Relaxed crystal structures

Y3AlC3 (Pnma), relaxed in r2SCAN:
{"group": "Pnma", "cell": {"a": 10.823, "b": 3.529, "c": 11.486}, "sites": [["Y", "4c", 0.2835, 0.25, 0.3041], ["Y", "4c", 0.5867, 0.25, 0.4068], ["Y", "4c", 0.3698, 0.25, 1.019], ["Al", "4c", 0.5234, 0.25, 0.7942], ["C", "4c", 0.5717, 0.25, 0.6201], ["C", "4c", 0.7208, 0.25, 0.862], ["C", "4c", 0.0537, 0.25, 0.3585]]}

Sc3AlC3 (Pnma), relaxed in r2SCAN:
{"group": "Pnma", "cell": {"a": 9.892, "b": 3.295, "c": 10.97}, "sites": [["Sc", "4c", 0.2802, 0.25, 0.3022], ["Sc", "4c", 0.5839, 0.25, 0.4101], ["Sc", "4c", 0.3645, 0.25, 0.0194], ["Al", "4c", 0.5186, 0.25, 0.7966], ["C", "4c", 0.5769, 0.25, 0.6178], ["C", "4c", 0.7307, 0.25, 0.8611], ["C", "4c", 0.0628, 0.25, 0.3721]]}

Lu3AlC3 (Pnma), relaxed in r2SCAN:
{"group": "Pnma", "cell": {"a": 10.42, "b": 3.423, "c": 11.295}, "sites": [["Lu", "4c", 0.2816, 0.25, 0.3031], ["Lu", "4c", 0.5861, 0.25, 0.4094], ["Lu", "4c", 0.3681, 0.25, 0.0197], ["Al", "4c", 0.5201, 0.25, 0.795], ["C", "4c", 0.5731, 0.25, 0.6195], ["C", "4c", 0.7256, 0.25, 0.8614], ["C", "4c", 0.0588, 0.25, 0.3658]]}

Lu3AlC3 (Pnma), relaxed in r2SCANh:
{"group": "Pnma", "cell": {"a": 10.428, "b": 3.428, "c": 11.295}, "sites": [["Lu", "4c", 0.2818, 0.25, 0.303], ["Lu", "4c", 0.5857, 0.25, 0.409], ["Lu", "4c", 0.3679, 0.25, 0.0196], ["Al", "4c", 0.5209, 0.25, 0.7951], ["C", "4c", 0.5735, 0.25, 0.6195], ["C", "4c", 0.7253, 0.25, 0.8618], ["C", "4c", 0.0582, 0.25, 0.3649]]}

Y2Al2C3 (R-3m), relaxed in r2SCAN:
{"group": "R-3m", "cell": {"a": 3.517, "c": 27.36}, "sites": [["C", "3a", 0, 0, 0], ["Al", "6c", 0, 0, 0.136], ["C", "6c", 0, 0, 0.214], ["Y", "6c", 0, 0, 0.3837]]}

Y2Al2C3 (R-3m), relaxed in r2SCAN:
{"group": "R-3m", "cell": {"a": 3.509, "c": 55.027}, "sites": [["Y", "3a", 0, 0, 0], ["Y", "3b", 0, 0, 0.5], ["Y", "6c", 0, 0, 0.1151], ["Al", "6c", 0, 0, 0.3742], ["Al", "6c", 0, 0, 0.7385], ["C", "6c", 0, 0, 0.6974], ["C", "6c", 0, 0, 0.4114], ["C", "6c", 0, 0, 0.8048]]}

Y2Al2C3 (C2/m), relaxed in r2SCAN:
{"group": "C2/m", "cell": {"a": 11.904, "b": 3.48, "c": 5.802, "beta": 121.62}, "sites": [["Y", "4i", 0.6022, 0, 0.355], ["Al", "4i", 0.177, 0, 0.0367], ["C", "4i", 0.2213, 0, 0.7396], ["C", "2a", 0, 0, 0]]}
